Relaxed crystal structures

BaNdCuSe3 (Cmcm), relaxed in PBE:
{"group": "Cmcm", "cell": {"a": 4.25, "b": 14.127, "c": 11.004}, "sites": [["Ba", "4c", 0, 0.2523, 0.25], ["Nd", "4a", 0, 0, 0], ["Cu", "4c", 0, 0.5303, 0.25], ["Se", "4c", 0, 0.9283, 0.25], ["Se", "8f", 0, 0.3636, 0.5703]]}

CsNdZnSe3 (Cmcm), relaxed in PBE:
{"group": "Cmcm", "cell": {"a": 4.286, "b": 16.26, "c": 11.341}, "sites": [["Cs", "4c", 0, 0.2566, 0.25], ["Nd", "4a", 0, 0, 0], ["Zn", "4c", 0, 0.537, 0.25], ["Se", "4c", 0, 0.9438, 0.25], ["Se", "8f", 0, 0.3823, 0.5669]]}

KNd2CuSe4 (Cmcm), relaxed in PBE:
{"group": "Cmcm", "cell": {"a": 4.222, "b": 14.462, "c": 14.657}, "sites": [["K", "4c", 0, 0.1099, 0.25], ["Nd", "8f", 0, 0.3651, 0.064], ["Cu", "4c", 0, 0.841, 0.25], ["Se", "8f", 0, 0.2652, 0.6161], ["Se", "4c", 0, 0.4349, 0.25], ["Se", "4a", 0, 0, 0]]}

SrNd2Se4 (I-42d), relaxed in PBE:
{"group": "I-42d", "cell": {"a": 9.065, "c": 9.057}, "sites": [["Sr", "4a", 0, 0, 0], ["Nd", "8d", 0.3743, 0.25, 0.125], ["Se", "16e", 0.0758, 0.1732, 0.3077]]}

SrNd2Te4 (I-42d), relaxed in PBE:
{"group": "I-42d", "cell": {"a": 9.684, "c": 9.686}, "sites": [["Sr", "4a", 0, 0, 0], ["Nd", "8d", 0.3741, 0.25, 0.125], ["Te", "16e", 0.0767, 0.1727, 0.3069]]}

NdCuSe2 (P21/c), relaxed in PBE:
{"group": "P2_1/c", "cell": {"a": 6.741, "b": 7.509, "c": 7.237, "beta": 96.36}, "sites": [["Nd", "4e", 0.307, 0.0451, 0.2015], ["Cu", "4e", 0.0669, 0.6627, 0.0429], ["Se", "4e", 0.098, 0.3884, 0.2788], ["Se", "4e", 0.5816, 0.2763, -0.0024]]}
